Relaxed structures from a DFT study of La on W's site at the top of the slip by 1/2[1-11] on (110) in W (Im-3m)

They can include metastable forms and reference structures, such as a clean host or a free molecule. Learned potentials proposed many of the starting structures, and made any amorphous part.

A guest at one site (LaW119), relaxed in r2SCAN with the slip held:
120
Lattice="7.3183 -5.1748 0 1.8296 10.3497 0 0.4574 -1.2937 22.5901" pbc="T T T"
W 5.49 -3.882 1.023
W 1.83 -1.293 1.022
W 4.574 -1.294 1.021
W 7.318 -1.294 1.021
W 0.915 1.294 1.023
W 3.659 1.295 1.022
W 6.404 1.293 1.025
W 2.743 3.881 1.021
W 5.487 3.881 1.021
W 8.233 3.882 1.02
W 1.83 6.469 1.019
W 4.575 6.468 1.024
W 7.32 -5.173 3.262
W 3.66 -2.587 3.257
W 6.402 -2.587 3.257
W 2.745 0 3.257
W 5.488 0.001 3.256
W 8.235 -0.002 3.259
W 1.828 2.586 3.261
W 4.57 2.589 3.259
W 7.318 2.588 3.254
W 3.66 5.174 3.255
W 6.407 5.172 3.26
W 2.742 7.764 3.258
W 5.488 -3.878 5.489
W 1.836 -1.297 5.488
W 4.574 -1.293 5.49
W 7.313 -1.291 5.487
W 0.915 1.294 5.494
W 3.659 1.291 5.489
W 6.401 1.297 5.483
W 2.739 3.876 5.5
W 5.489 3.881 5.493
W 8.238 3.886 5.501
W 1.829 6.469 5.484
W 4.576 6.465 5.483
W 7.316 -5.202 7.713
W 3.672 -2.596 7.707
W 6.398 -2.577 7.717
W 2.75 -0.01 7.718
W 5.477 0.009 7.707
W 8.227 0.016 7.711
W 1.832 2.614 7.715
W 4.567 2.592 7.721
W 7.312 2.577 7.709
W 3.665 5.185 7.708
W 6.411 5.171 7.72
W 2.751 7.746 7.712
W 1.841 -1.454 9.944
W 7.306 -1.134 9.944
W 5.419 -3.89 10.015
W 4.572 -1.294 9.955
W 3.73 1.301 10.018
W 6.38 1.315 9.964
W 8.186 3.785 9.959
W 5.488 3.88 9.955
W 2.791 3.981 9.958
W 4.598 6.447 9.965
W 1.831 6.468 9.986
La 0.916 1.294 10.193
W 3.188 -1.268 12.405
W 5.959 -1.317 12.405
W 5.048 1.293 12.447
W 7.767 1.29 12.419
W 1.389 3.9 12.433
W 4.119 3.879 12.408
W 6.856 3.883 12.406
W 3.209 6.47 12.418
W 5.932 6.471 12.445
W 2.269 9.036 12.435
W 6.815 -3.908 12.595
W 2.336 1.32 12.596
W 5.017 -2.573 14.685
W 7.766 -2.572 14.713
W 1.381 -0.016 14.714
W 4.13 -0.014 14.686
W 6.864 -0.004 14.671
W 3.203 2.595 14.688
W 5.95 2.591 14.672
W 8.691 2.586 14.667
W 2.287 5.176 14.668
W 5.028 5.172 14.672
W 7.776 5.168 14.686
W 4.114 7.766 14.671
W 6.856 -3.879 16.916
W 3.204 -1.296 16.914
W 5.945 -1.291 16.914
W 2.291 1.293 16.916
W 5.031 1.294 16.905
W 7.776 1.292 16.904
W 1.377 3.885 16.913
W 4.119 3.886 16.914
W 6.859 3.876 16.914
W 3.201 6.469 16.903
W 5.946 6.468 16.905
W 2.283 9.052 16.912
W 5.031 -2.588 19.146
W 7.776 -2.587 19.145
W 1.371 -0.001 19.145
W 4.116 0.001 19.145
W 6.86 0.002 19.141
W 3.203 2.588 19.147
W 5.948 2.587 19.143
W 8.692 2.585 19.144
W 2.286 5.177 19.144
W 5.03 5.175 19.142
W 7.774 5.174 19.145
W 4.117 7.76 19.141
W 6.862 -3.882 21.38
W 3.2 -1.294 21.38
W 5.946 -1.293 21.379
W 2.286 1.294 21.38
W 5.032 1.293 21.381
W 7.776 1.294 21.378
W 1.371 3.882 21.379
W 4.117 3.881 21.377
W 6.86 3.881 21.377
W 3.203 6.467 21.38
W 5.946 6.469 21.381
W 2.288 9.056 21.379

A guest at one site (LaW119), relaxed in r2SCAN with the slip held:
120
Lattice="7.3183 -5.1748 0 1.8296 10.3497 0 0.4574 -1.2937 22.5901" pbc="T T T"
W 5.489 -3.882 1.015
W 1.83 -1.294 1.016
W 4.574 -1.293 1.018
W 7.322 -1.295 1.02
W 0.914 1.293 1.02
W 3.657 1.297 1.02
W 6.404 1.294 1.017
W 2.744 3.881 1.017
W 5.491 3.878 1.021
W 8.235 3.882 1.019
W 1.826 6.469 1.021
W 4.573 6.468 1.018
W 3.66 -2.587 3.249
W 6.401 -2.581 3.25
W 2.749 0.001 3.249
W 6.399 5.174 3.249
W 2.746 7.756 3.25
W 7.318 -5.175 3.252
W 5.491 0.003 3.253
W 8.234 0 3.261
W 1.828 2.585 3.268
W 4.574 2.587 3.262
W 7.319 2.589 3.268
W 3.657 5.172 3.254
W 5.455 -3.855 5.463
W 1.865 -1.32 5.462
W 4.576 -1.288 5.489
W 7.318 -1.286 5.496
W 0.926 1.313 5.476
W 3.665 1.294 5.496
W 6.395 1.283 5.489
W 2.752 3.892 5.49
W 5.483 3.88 5.496
W 8.221 3.862 5.476
W 1.83 6.461 5.496
W 4.572 6.464 5.489
W 6.384 -2.54 7.741
W 2.783 0 7.742
W 5.477 -0.011 7.736
W 8.234 0 7.736
W 7.275 2.524 7.736
W 4.574 2.588 7.734
W 1.873 2.65 7.737
W 3.672 5.186 7.737
W 6.365 5.176 7.74
W 2.764 7.714 7.744
La 7.318 -5.176 7.789
W 3.659 -2.587 7.753
W 4.591 -1.284 10.002
W 7.323 -1.29 9.989
W 0.924 1.312 10.029
W 3.667 1.305 9.985
W 6.397 1.289 9.99
W 2.751 3.885 9.994
W 5.48 3.867 9.986
W 8.222 3.868 10.029
W 1.825 6.465 9.989
W 4.559 6.457 10.004
W 5.436 -3.843 10.068
W 1.883 -1.331 10.071
W 5.939 -1.295 12.43
W 2.287 1.286 12.426
W 5.031 1.292 12.423
W 7.776 1.289 12.421
W 1.37 3.886 12.423
W 4.118 3.887 12.424
W 6.861 3.888 12.427
W 3.209 6.47 12.428
W 6.866 -3.887 12.465
W 3.195 -1.293 12.457
W 5.955 6.468 12.459
W 2.281 9.057 12.467
W 5.033 -2.587 14.682
W 7.778 -2.587 14.673
W 1.375 -0.001 14.679
W 4.119 0.001 14.671
W 6.862 0.001 14.668
W 3.202 2.588 14.665
W 5.946 2.587 14.666
W 8.689 2.587 14.672
W 2.285 5.174 14.668
W 5.028 5.175 14.67
W 7.774 5.175 14.68
W 4.116 7.762 14.682
W 6.862 -3.881 16.904
W 3.203 -1.294 16.905
W 5.948 -1.291 16.902
W 2.289 1.295 16.903
W 5.032 1.296 16.901
W 7.775 1.293 16.902
W 1.372 3.881 16.9
W 4.115 3.88 16.9
W 6.859 3.88 16.902
W 3.201 6.467 16.902
W 5.945 6.468 16.906
W 2.286 9.056 16.905
W 5.032 -2.587 19.138
W 7.777 -2.586 19.137
W 1.373 0.001 19.137
W 4.118 0 19.137
W 6.861 0 19.135
W 3.202 2.588 19.134
W 5.945 2.587 19.136
W 8.69 2.587 19.136
W 2.287 5.174 19.136
W 5.031 5.174 19.137
W 7.776 5.175 19.138
W 4.115 7.762 19.139
W 6.862 -3.881 21.374
W 3.201 -1.293 21.374
W 5.947 -1.294 21.376
W 2.288 1.294 21.374
W 5.032 1.294 21.373
W 7.776 1.293 21.374
W 1.372 3.881 21.372
W 4.116 3.881 21.377
W 6.861 3.88 21.374
W 3.201 6.468 21.374
W 5.945 6.468 21.374
W 2.287 9.057 21.376

A guest at one site (LaW119), relaxed in r2SCAN with the slip held:
120
Lattice="7.3183 -5.1748 0 1.8296 10.3497 0 0.4574 -1.2937 22.5901" pbc="T T T"
W 5.481 -3.881 1.005
W 1.831 -1.301 1.006
W 4.574 -1.293 1.003
W 7.316 -1.286 1.006
W 0.915 1.294 1.009
W 3.667 1.293 1.005
W 6.407 1.298 1.013
W 2.742 3.877 1.026
W 5.489 3.881 1.021
W 8.235 3.885 1.026
W 1.829 6.469 1.022
W 4.571 6.464 1.013
W 7.301 -5.195 3.229
W 6.365 -2.561 3.214
W 2.783 -0.027 3.214
W 1.847 2.608 3.23
W 3.655 -2.593 3.251
W 5.493 0.006 3.25
W 8.233 0.007 3.261
W 4.583 2.589 3.261
W 7.312 2.576 3.256
W 3.666 5.186 3.255
W 6.394 5.173 3.26
W 2.745 7.755 3.261
W 5.441 -3.879 5.51
W 1.847 -1.331 5.511
W 4.574 -1.294 5.512
W 7.3 -1.256 5.512
La 0.915 1.295 5.519
W 3.707 1.291 5.51
W 6.394 1.279 5.509
W 8.19 3.822 5.512
W 2.789 3.941 5.512
W 5.489 3.881 5.508
W 1.829 6.469 5.51
W 4.583 6.483 5.509
W 7.299 -5.195 7.793
W 3.651 -2.591 7.766
W 6.367 -2.557 7.812
W 2.78 -0.029 7.811
W 5.496 0.005 7.765
W 8.231 0.008 7.753
W 1.848 2.605 7.793
W 4.587 2.586 7.752
W 7.311 2.576 7.758
W 3.667 5.186 7.758
W 6.391 5.177 7.752
W 2.748 7.754 7.754
W 5.474 -3.881 10.016
W 1.827 -1.296 10.012
W 4.574 -1.292 10.017
W 7.321 -1.29 10.011
W 0.914 1.294 10.019
W 3.674 1.295 10.016
W 6.412 1.297 10.003
W 2.741 3.876 9.974
W 5.489 3.88 9.983
W 8.237 3.887 9.973
W 1.83 6.468 9.992
W 4.566 6.463 10.003
W 6.862 -3.882 12.442
W 3.206 -1.292 12.44
W 5.944 -1.298 12.44
W 2.285 1.294 12.44
W 5.031 1.295 12.435
W 7.775 1.295 12.431
W 1.371 3.884 12.424
W 4.115 3.88 12.416
W 6.862 3.882 12.416
W 3.202 6.47 12.43
W 5.946 6.466 12.435
W 2.289 9.054 12.423
W 5.031 -2.588 14.674
W 7.776 -2.587 14.67
W 1.372 -0.001 14.671
W 4.117 0 14.672
W 6.862 0 14.668
W 3.202 2.589 14.665
W 5.945 2.589 14.663
W 8.689 2.588 14.665
W 2.288 5.174 14.664
W 5.031 5.173 14.664
W 7.776 5.173 14.666
W 4.115 7.763 14.667
W 6.861 -3.882 16.899
W 3.201 -1.294 16.899
W 5.946 -1.294 16.898
W 2.287 1.295 16.897
W 5.032 1.294 16.896
W 7.776 1.294 16.894
W 1.373 3.882 16.896
W 4.117 3.881 16.894
W 6.86 3.881 16.896
W 3.201 6.468 16.896
W 5.946 6.467 16.896
W 2.286 9.055 16.896
W 5.031 -2.587 19.131
W 7.777 -2.587 19.13
W 1.372 0 19.132
W 4.116 0.001 19.131
W 6.862 0.001 19.132
W 3.202 2.588 19.131
W 5.946 2.587 19.13
W 8.69 2.587 19.131
W 2.287 5.175 19.13
W 5.031 5.174 19.133
W 7.775 5.174 19.131
W 4.115 7.762 19.13
W 6.861 -3.881 21.367
W 3.201 -1.293 21.366
W 5.947 -1.293 21.368
W 2.286 1.293 21.371
W 5.03 1.297 21.372
W 7.775 1.293 21.368
W 1.376 3.88 21.371
W 4.117 3.881 21.368
W 6.863 3.878 21.372
W 3.198 6.469 21.372
W 5.945 6.468 21.368
W 2.287 9.057 21.371

A guest at one site (LaW119), relaxed in r2SCAN with the slip held:
120
Lattice="7.3183 -5.1748 0 1.8296 10.3497 0 0.4574 -1.2937 22.5901" pbc="T T T"
W 5.449 -3.853 0.97
W 1.869 -1.321 0.97
W 4.579 -1.287 1.008
W 7.318 -1.286 1.018
W 0.929 1.314 0.988
W 3.666 1.295 1.017
W 6.397 1.283 1.013
W 2.752 3.891 1.013
W 5.481 3.878 1.017
W 8.218 3.862 0.988
W 1.83 6.461 1.018
W 4.569 6.462 1.008
La 7.318 -5.176 3.273
W 3.659 -2.587 3.272
W 6.385 -2.548 3.271
W 2.789 -0.002 3.272
W 5.479 -0.015 3.271
W 8.233 0 3.272
W 7.273 2.524 3.272
W 1.875 2.65 3.274
W 4.574 2.587 3.27
W 3.67 5.19 3.271
W 6.359 5.178 3.27
W 2.763 7.723 3.271
W 4.58 -1.288 5.531
W 7.317 -1.286 5.521
W 3.668 1.296 5.521
W 6.395 1.283 5.526
W 2.752 3.892 5.526
W 5.48 3.879 5.52
W 1.83 6.46 5.521
W 4.567 6.462 5.531
W 5.449 -3.854 5.572
W 1.868 -1.32 5.572
W 0.931 1.315 5.552
W 8.218 3.86 5.552
W 1.828 2.586 7.747
W 7.32 2.589 7.747
W 7.318 -5.175 7.767
W 3.659 -2.587 7.773
W 6.403 -2.579 7.77
W 2.752 0 7.768
W 5.492 0.005 7.762
W 8.233 0 7.751
W 4.575 2.587 7.75
W 3.657 5.17 7.762
W 6.395 5.175 7.768
W 2.744 7.754 7.769
W 5.489 -3.881 10
W 1.827 -1.292 10
W 4.574 -1.292 9.998
W 7.321 -1.293 9.992
W 0.917 1.294 9.995
W 3.658 1.299 9.994
W 6.403 1.292 9.999
W 2.746 3.881 9.998
W 5.492 3.874 9.991
W 8.232 3.883 9.993
W 1.826 6.467 9.993
W 4.572 6.468 9.998
W 6.861 -3.882 12.427
W 3.202 -1.299 12.428
W 5.949 -1.292 12.426
W 2.287 1.291 12.427
W 5.031 1.294 12.426
W 7.775 1.296 12.427
W 1.372 3.881 12.426
W 4.115 3.884 12.425
W 6.86 3.884 12.424
W 3.201 6.468 12.425
W 5.947 6.469 12.429
W 2.287 9.055 12.426
W 5.032 -2.587 14.663
W 7.777 -2.587 14.663
W 1.373 0 14.663
W 4.117 -0.001 14.663
W 6.861 0 14.661
W 3.201 2.587 14.661
W 5.945 2.588 14.662
W 8.69 2.588 14.662
W 2.287 5.174 14.663
W 5.031 5.175 14.663
W 7.776 5.175 14.663
W 4.116 7.762 14.664
W 6.862 -3.882 16.891
W 3.202 -1.293 16.891
W 5.947 -1.294 16.893
W 2.288 1.294 16.892
W 5.032 1.294 16.89
W 7.775 1.294 16.891
W 1.372 3.881 16.891
W 4.116 3.881 16.893
W 6.861 3.88 16.891
W 3.201 6.469 16.891
W 5.946 6.468 16.892
W 2.287 9.056 16.893
W 5.032 -2.586 19.125
W 7.78 -2.588 19.128
W 1.371 -0.001 19.127
W 4.115 0.003 19.128
W 6.861 0 19.125
W 3.202 2.587 19.126
W 5.947 2.584 19.128
W 8.691 2.588 19.127
W 2.284 5.175 19.128
W 5.031 5.174 19.125
W 7.775 5.175 19.123
W 4.116 7.763 19.123
W 6.86 -3.874 21.357
W 3.208 -1.293 21.357
W 5.95 -1.29 21.363
W 2.285 1.292 21.377
W 5.031 1.294 21.373
W 7.777 1.296 21.377
W 1.372 3.881 21.373
W 4.114 3.878 21.364
W 6.854 3.88 21.356
W 3.203 6.461 21.356
W 5.946 6.469 21.353
W 2.287 9.056 21.358

A guest at one site (LaW119), relaxed in r2SCAN with the slip held:
120
Lattice="7.3183 -5.1748 0 1.8296 10.3497 0 0.4574 -1.2937 22.5901" pbc="T T T"
W 5.445 -3.879 1.027
W 1.847 -1.334 1.027
W 4.574 -1.294 1.028
W 7.3 -1.253 1.027
La 0.915 1.295 1.031
W 3.702 1.29 1.027
W 6.393 1.278 1.028
W 8.188 3.818 1.026
W 2.79 3.945 1.027
W 5.489 3.881 1.028
W 1.829 6.469 1.028
W 4.585 6.484 1.028
W 7.302 -5.198 3.312
W 3.653 -2.594 3.291
W 6.364 -2.56 3.331
W 2.783 -0.027 3.331
W 5.494 0.006 3.291
W 8.232 0.008 3.281
W 1.846 2.609 3.312
W 4.583 2.59 3.281
W 7.311 2.578 3.287
W 3.666 5.185 3.287
W 6.396 5.173 3.281
W 2.745 7.753 3.281
W 5.481 -3.881 5.533
W 1.83 -1.301 5.534
W 4.574 -1.293 5.537
W 7.318 -1.286 5.534
W 0.915 1.294 5.531
W 3.666 1.294 5.533
W 6.407 1.297 5.527
W 2.742 3.879 5.512
W 5.489 3.881 5.517
W 8.235 3.884 5.513
W 1.829 6.468 5.517
W 4.571 6.464 5.527
W 7.318 -5.174 7.755
W 3.658 -2.588 7.757
W 6.403 -2.587 7.76
W 2.744 0 7.759
W 5.489 0 7.756
W 8.237 -0.001 7.753
W 1.83 2.587 7.755
W 4.573 2.591 7.752
W 7.318 2.587 7.755
W 3.659 5.175 7.756
W 6.405 5.171 7.753
W 2.74 7.763 7.753
W 5.489 -3.883 9.992
W 1.828 -1.294 9.992
W 4.574 -1.293 9.994
W 7.319 -1.292 9.992
W 0.915 1.293 9.99
W 3.659 1.296 9.992
W 6.403 1.296 9.988
W 2.745 3.881 9.993
W 5.489 3.881 9.994
W 8.231 3.878 9.992
W 1.83 6.468 9.993
W 4.574 6.467 9.989
W 6.861 -3.88 12.422
W 3.201 -1.295 12.422
W 5.946 -1.294 12.422
W 2.287 1.294 12.421
W 5.032 1.293 12.421
W 7.776 1.293 12.42
W 1.372 3.882 12.422
W 4.117 3.882 12.422
W 6.861 3.882 12.425
W 3.202 6.469 12.423
W 5.945 6.467 12.421
W 2.287 9.056 12.421
W 5.031 -2.587 14.657
W 7.777 -2.587 14.658
W 1.372 0 14.658
W 4.117 0.001 14.657
W 6.861 0 14.659
W 3.201 2.588 14.658
W 5.946 2.587 14.656
W 8.69 2.587 14.658
W 2.287 5.175 14.656
W 5.031 5.174 14.661
W 7.776 5.174 14.657
W 4.116 7.762 14.657
W 6.861 -3.881 16.883
W 3.202 -1.293 16.884
W 5.946 -1.293 16.886
W 2.286 1.292 16.888
W 5.03 1.297 16.889
W 7.775 1.294 16.886
W 1.376 3.881 16.89
W 4.117 3.881 16.886
W 6.863 3.878 16.889
W 3.198 6.469 16.889
W 5.946 6.468 16.886
W 2.288 9.057 16.888
W 5.032 -2.587 19.111
W 7.774 -2.58 19.113
W 1.372 0 19.116
W 4.124 0 19.114
W 6.864 0.004 19.12
W 3.199 2.584 19.134
W 5.946 2.587 19.13
W 8.693 2.59 19.134
W 2.287 5.175 19.129
W 5.028 5.171 19.12
W 7.768 5.175 19.114
W 4.119 7.755 19.113
W 6.823 -3.853 21.32
W 3.24 -1.321 21.321
W 2.303 1.316 21.338
W 2.271 9.033 21.338
W 5.951 -1.287 21.36
W 5.039 1.296 21.369
W 7.768 1.283 21.363
W 1.372 3.889 21.369
W 4.124 3.892 21.363
W 6.853 3.879 21.368
W 3.203 6.46 21.368
W 5.941 6.463 21.36
